Relaxed surfaces of SnScHf2 (Cmcm)

Miller indices refer to the conventional cell with roughly a = 6.3 Å, b = 10.9 Å, c = 5.1 Å. A slab's termination, or an adsorbate's site, needn't be the most stable one. Unless it was free, the lattice is the bulk crystal's, which may come from another functional.

A (010) slab (12 Hf, 6 Sc and 6 Sn atoms), relaxed in r2SCAN:
24
Lattice="5.0828 0 0 0 6.1928 0 0 0 29.942" pbc="T T F"
Sc 1.271 0 7.431
Sn 1.271 3.096 7.616
Hf 3.812 1.537 8.571
Hf 3.812 4.656 8.571
Hf 1.271 1.524 10.286
Hf 1.271 4.668 10.286
Sn 3.812 3.096 11.266
Sc 3.812 0 11.373
Sc 1.271 3.096 13.038
Sn 1.271 0 13.114
Hf 3.812 1.555 14.117
Hf 3.812 4.638 14.117
Hf 1.271 1.555 15.825
Hf 1.271 4.638 15.825
Sn 3.812 0 16.828
Sc 3.812 3.096 16.904
Sc 1.271 0 18.569
Sn 1.271 3.096 18.676
Hf 3.812 1.524 19.656
Hf 3.812 4.668 19.656
Hf 1.271 1.537 21.371
Hf 1.271 4.656 21.371
Sn 3.812 3.096 22.326
Sc 3.812 0 22.511

A (110) slab (12 Hf, 6 Sc and 6 Sn atoms), relaxed in r2SCAN:
24
Lattice="5.0828 0 0 0 6.3473 0 0 0 29.4047" pbc="T T F"
Sn 3.812 3.017 7.519
Hf 3.812 0.023 7.641
Sc 1.271 4.502 8.246
Hf 1.271 1.233 8.371
Sc 3.812 1.674 10.3
Hf 3.812 4.843 10.254
Sn 1.271 3.198 11.066
Hf 1.271 6.296 11.06
Sn 3.812 0.099 12.918
Hf 3.812 3.334 12.948
Sc 1.271 1.632 13.748
Hf 1.271 4.822 13.778
Hf 3.812 1.83 15.626
Sc 3.812 5.021 15.657
Sn 1.271 0.206 16.486
Hf 1.271 3.318 16.456
Hf 3.812 0.356 18.345
Sn 3.812 3.454 18.338
Sc 1.271 4.979 19.105
Hf 1.271 1.809 19.151
Hf 3.812 5.42 21.034
Sc 3.812 2.151 21.158
Hf 1.271 0.282 21.764
Sn 1.271 3.635 21.885

A (001) slab (12 Hf, 6 Sc and 6 Sn atoms), relaxed in r2SCAN:
24
Lattice="6.1928 0 0 -3.0964 5.5408 0 0 0 27.7069" pbc="T T F"
Sc 0 1.97 7.4
Sn 3.096 1.91 7.455
Hf -1.551 4.707 7.577
Hf 1.551 4.707 7.577
Hf 1.537 0.876 10.004
Hf 4.656 0.876 10.004
Sn 0 3.696 10.047
Sc 3.096 3.639 10.067
Sc 0 1.936 12.57
Sn 3.096 1.862 12.582
Hf -1.549 4.695 12.598
Hf 1.549 4.695 12.598
Hf 1.547 0.845 15.109
Hf 4.645 0.845 15.109
Sc 3.096 3.605 15.137
Sn 0 3.679 15.125
Sc 0 1.902 17.64
Sn 3.096 1.845 17.659
Hf -1.559 4.665 17.703
Hf 1.559 4.665 17.703
Hf 1.546 0.834 20.13
Hf 4.647 0.834 20.13
Sn 0 3.631 20.252
Sc 3.096 3.571 20.307

A (041) slab (20 Hf, 10 Sc and 10 Sn atoms), relaxed in r2SCAN:
40
Lattice="6.1928 0 0 -3.0964 11.5775 0 0 0 25.1156" pbc="T T F"
Sc 3.096 0.514 7.485
Sn 0 0.757 7.557
Hf -1.593 6.355 7.613
Hf 1.593 6.355 7.613
Sc 3.096 9.196 7.709
Hf 1.603 3.307 7.921
Hf 4.59 3.307 7.921
Sn 0 9.038 7.865
Sn 0 5.128 9.944
Hf -1.546 10.89 9.924
Hf 1.546 10.89 9.924
Sc 3.096 5.083 10.047
Hf -1.567 7.824 10.228
Hf 1.567 7.824 10.228
Sn 3.096 2.001 10.296
Sc 0 2.09 10.33
Sn 0 9.561 12.332
Hf 1.547 3.768 12.426
Hf 4.645 3.768 12.426
Sc 3.096 9.517 12.418
Hf 1.547 0.695 12.689
Hf 4.645 0.695 12.689
Sc 0 6.523 12.698
Sn 3.096 6.479 12.783
Sc 0 2.373 14.786
Sn 3.096 2.462 14.82
Hf -1.53 8.216 14.888
Hf 1.53 8.216 14.888
Sc 0 10.957 15.069
Hf 1.55 5.15 15.192
Hf 4.643 5.15 15.192
Sn 3.096 10.913 15.171
Hf 1.603 1.156 17.194
Hf 4.59 1.156 17.194
Sn 3.096 7.002 17.25
Sc 0 6.844 17.406
Hf -1.503 9.685 17.502
Hf 1.503 9.685 17.502
Sn 0 3.706 17.559
Sc 3.096 3.949 17.631
